Relaxed crystal structures

NaLiB2O4 (P21), relaxed in r2SCAN:
{"group": "P2_1", "cell": {"a": 6.079, "b": 4.335, "c": 6.43, "beta": 97.7}, "sites": [["Na", "2a", 0.3534, 0.793, 0.8363], ["Li", "2a", 0.6351, 0.1702, 0.6187], ["B", "2a", 0.1115, 0.3709, 0.0377], ["B", "2a", 0.8846, 0.6758, 0.4907], ["O", "2a", 0.081, 1.0522, 0.0023], ["O", "2a", 0.3105, 0.4801, 0.1045], ["O", "2a", 0.9185, -0.001, 0.4834], ["O", "2a", 0.6804, 0.5664, 0.4729]]}

NaB3O5 (Cc), relaxed in r2SCAN:
{"group": "Cc", "cell": {"a": 5.972, "b": 7.377, "c": 8.951, "beta": 100.32}, "sites": [["Na", "4a", 0, 0.154, 0.055], ["B", "4a", 0.0322, 0.7649, 0.2467], ["B", "4a", 0.1884, 0.4718, 0.1855], ["B", "4a", 0.8708, 0.4741, 0.3152], ["O", "4a", 0.0265, 0.378, 0.2477], ["O", "4a", 0.1598, 0.6521, 0.1567], ["O", "4a", 0.9134, 0.6537, 0.3449], ["O", "4a", 0.3646, 0.3786, 0.1431], ["O", "4a", 0.681, 0.3925, 0.346]]}

NaAlB2O5 (Cc), relaxed in r2SCAN:
{"group": "Cc", "cell": {"a": 6.191, "b": 8.407, "c": 8.731, "beta": 97.83}, "sites": [["Na", "4a", 0.98, 0.1767, 0.08], ["Al", "4a", -0.0039, 0.7684, 0.2421], ["B", "4a", 0.1407, 0.4781, 0.1683], ["B", "4a", 0.8327, 0.485, 0.3254], ["O", "4a", -0.0246, 0.4063, 0.2384], ["O", "4a", 0.1381, 0.6364, 0.138], ["O", "4a", 0.8666, 0.6413, 0.3622], ["O", "4a", 0.3011, 0.3826, 0.1279], ["O", "4a", 0.6581, 0.4017, 0.3614]]}

NaGaB2O5 (Cc), relaxed in r2SCAN:
{"group": "Cc", "cell": {"a": 5.931, "b": 8.68, "c": 9.514, "beta": 97.58}, "sites": [["Na", "4a", 0.98, 0.1954, 0.085], ["Ga", "4a", 1.0047, 0.7608, 0.2727], ["B", "4a", 0.1428, 0.4732, 0.1985], ["B", "4a", 0.8253, 0.4865, 0.3512], ["O", "4a", 0.9585, 0.4139, 0.2588], ["O", "4a", 0.1656, 0.6268, 0.1763], ["O", "4a", 0.8645, 0.6351, 0.3921], ["O", "4a", 0.2924, 0.3696, 0.1551], ["O", "4a", 0.6527, 0.4025, 0.3938]]}

NaB3O5 (P21), relaxed in r2SCAN:
{"group": "P2_1", "cell": {"a": 5.428, "b": 7.161, "c": 4.713, "beta": 104.87}, "sites": [["Na", "2a", 0.1926, 0.165, 0.5661], ["B", "2a", 0.2998, 0.7991, 0.0907], ["B", "2a", 0.3919, 0.5432, 0.7991], ["B", "2a", 0.0738, 0.5105, 0.0567], ["O", "2a", 0.1481, 0.4775, -0.2008], ["O", "2a", 0.4734, 0.7054, 0.9383], ["O", "2a", 0.1779, 0.6566, 0.2334], ["O", "2a", 0.5488, 0.4281, 0.6911], ["O", "2a", 0.8951, 0.4028, 0.1316]]}

NaB3O5 (P1), relaxed in r2SCAN:
{"group": "P1", "cell": {"a": 4.72, "b": 4.764, "c": 5.811, "alpha": 102.81, "beta": 118.79, "gamma": 102.32}, "sites": [["Na", "1a", 0.664, 0.994, 0.626], ["B", "1a", 0.3203, 0.7592, 0.0153], ["B", "1a", 0.7036, 0.5908, 0.8949], ["B", "1a", 0.5151, 0.3384, 0.1383], ["O", "1a", 0.6865, 0.3576, -0.0006], ["O", "1a", 0.469, 0.7303, 0.8453], ["O", "1a", 0.4076, 0.5743, 0.1939], ["O", "1a", 0.9374, 0.6604, 0.8222], ["O", "1a", 0.4548, 0.0871, 0.2074]]}

NaAlB2O5 (P21), relaxed in r2SCAN:
{"group": "P2_1", "cell": {"a": 6.423, "b": 8.38, "c": 3.723, "beta": 90}, "sites": [["Na", "2a", 0.2877, 0.177, 0.5875], ["Al", "2a", 0.2683, 0.7901, 0.0886], ["B", "2a", 0.4024, 0.4961, 0.8313], ["B", "2a", 0.0573, 0.5064, 0.1273], ["O", "2a", 0.2175, 0.4248, -0.0509], ["O", "2a", 0.4377, 0.6546, 0.8669], ["O", "2a", 0.0878, 0.654, 0.2734], ["O", "2a", 0.5451, 0.4, 0.6712], ["O", "2a", 0.8686, 0.4358, 0.1526]]}
